Relaxed surfaces of CoNi4 (I4/m)

Miller indices refer to the conventional cell with roughly a = 5.5 Å, c = 3.5 Å. A slab's termination, or an adsorbate's site, needn't be the most stable one. Unless it was free, the lattice is the bulk crystal's, which may come from another functional.

A (121) slab (6 Co and 24 Ni atoms, net moment 29.2 μB), relaxed in r2SCAN:
30
Lattice="4.2602 0 0 -2.1145 6.158 0 0 0 24.0851" pbc="T T F"
Ni 2.846 0.014 7.035
Ni 0.712 1.229 7.049
Ni 2.837 2.472 7.047
Ni -1.409 4.934 7.045
Co 0.718 3.704 7.077
Co -0.001 0.005 9.013
Ni 2.138 1.231 9.041
Ni 0.018 2.468 9.024
Ni 2.143 3.696 9.032
Ni 0.014 4.947 9.018
Ni 1.416 0.008 11.046
Ni 3.553 1.247 11.031
Co 1.432 2.472 11.034
Ni -0.69 3.697 11.044
Ni 1.447 4.934 11.03
Ni 0.73 1.245 13.039
Ni 0.721 3.714 13.041
Ni 2.852 0.006 13.054
Ni 2.844 2.477 13.055
Co -1.401 4.939 13.052
Ni 0.008 0.022 15.044
Co 2.147 1.249 15.072
Ni 0.017 2.464 15.067
Ni 2.148 3.715 15.053
Ni 0.013 4.943 15.061
Ni 1.434 0.024 17.037
Ni 1.44 2.477 17.04
Co -0.687 3.707 17.009
Ni 1.454 4.939 17.039
Ni 3.56 1.239 17.051

A (231) slab (8 Co and 32 Ni atoms, net moment 39.3 μB), relaxed in r2SCAN with the first 16 atoms held:
40
Lattice="4.2602 0 0 -0.6841 8.8593 0 0 0 24.8987" pbc="T T F"
Ni 3.568 4.054 10.366
Co 1.43 2.862 10.635
Ni 3.553 1.67 10.904
Ni 1.413 0.465 11.201
Ni 2.878 8.12 11.466
Ni 0.739 6.916 11.763
Co 2.861 5.724 12.032
Ni 0.723 4.532 12.301
Ni 2.843 3.327 12.598
Ni 0.733 2.123 12.863
Ni 2.853 0.918 13.16
Co 0.031 8.586 13.429
Ni 2.153 7.393 13.698
Ni 0.014 6.189 13.995
Ni 2.163 4.985 14.26
Ni 0.023 3.78 14.557
Ni 0.732 0.685 7.13
Ni 2.166 8.392 7.34
Ni 0.032 7.203 7.603
Co 2.153 6.027 7.898
Ni 0.009 4.818 8.149
Ni 2.147 3.619 8.415
Ni 0.014 2.435 8.649
Ni 2.144 1.243 8.945
Co 4.253 0.019 9.25
Ni 1.439 7.683 9.525
Ni 3.569 6.456 9.81
Ni 1.449 5.257 10.071
Co 2.162 2.603 14.837
Ni 0.021 1.398 15.087
Ni 2.134 0.191 15.37
Ni 3.589 7.843 15.639
Ni 1.442 6.588 15.97
Co 3.587 5.441 16.256
Ni 1.465 4.23 16.497
Ni 3.577 3.043 16.776
Ni 1.447 1.856 17.024
Ni 3.587 0.666 17.299
Co 0.77 8.26 17.527
Ni 2.909 7.166 17.768

A (001) slab (6 Co and 24 Ni atoms, net moment 29.4 μB), relaxed in r2SCAN:
30
Lattice="5.4958 0 0 0 5.4958 0 0 0 22.7477" pbc="T T F"
Co 0 0 7.021
Ni 2.198 1.101 7.062
Ni 4.394 2.198 7.062
Ni 1.101 3.297 7.062
Ni 3.297 4.394 7.062
Ni 3.855 0.558 8.739
Ni 0.558 1.641 8.739
Co 2.748 2.748 8.723
Ni 4.937 3.855 8.739
Ni 1.641 4.937 8.739
Co 0 0 10.508
Ni 2.19 1.105 10.502
Ni 4.391 2.19 10.502
Ni 1.105 3.306 10.502
Ni 3.306 4.391 10.502
Ni 3.853 0.558 12.246
Ni 0.558 1.643 12.246
Co 2.748 2.748 12.24
Ni 4.937 3.853 12.246
Ni 1.643 4.937 12.246
Co 0 0 14.024
Ni 2.189 1.107 14.009
Ni 4.389 2.189 14.009
Ni 1.107 3.306 14.009
Ni 3.306 4.389 14.009
Ni 3.849 0.55 15.686
Ni 0.55 1.646 15.686
Co 2.748 2.748 15.726
Ni 4.946 3.849 15.686
Ni 1.646 4.946 15.686

A (120) slab (9 Co and 36 Ni atoms, net moment 44.3 μB), relaxed in r2SCAN:
45
Lattice="3.4911 0 0 0 12.289 0 0 0 23.8715" pbc="T T F"
Ni 0 2.46 7.093
Co 0 4.928 7.132
Ni 0 7.395 7.093
Ni 0 9.819 7.107
Ni 0 12.275 7.117
Ni 1.746 1.226 8.226
Ni 1.746 3.679 8.194
Ni 1.746 6.166 8.2
Co 1.746 8.599 8.194
Ni 1.746 11.066 8.241
Co 0 0 9.487
Ni 0 2.453 9.465
Ni 0 4.909 9.483
Ni 0 7.377 9.501
Ni 0 9.84 9.468
Ni 1.746 1.234 10.704
Co 1.746 3.685 10.706
Ni 1.746 6.138 10.719
Ni 1.746 8.598 10.693
Ni 1.746 11.07 10.728
Ni 0 2.467 11.931
Ni 0 4.925 11.93
Co 0 7.373 11.936
Ni 0 9.822 11.942
Ni 0 12.28 11.94
Ni 1.746 3.677 13.144
Ni 1.746 1.224 13.167
Ni 1.746 6.148 13.179
Ni 1.746 8.609 13.153
Co 1.746 11.061 13.166
Ni 0 0.005 14.407
Co 0 2.458 14.384
Ni 0 4.907 14.404
Ni 0 7.37 14.371
Ni 0 9.838 14.389
Ni 1.746 1.232 15.645
Ni 1.746 3.681 15.63
Co 1.746 6.148 15.678
Ni 1.746 8.581 15.672
Ni 1.746 11.068 15.678
Co 0 9.819 16.74
Ni 0 2.472 16.755
Ni 0 4.927 16.764
Ni 0 7.352 16.778
Ni 0 12.287 16.779
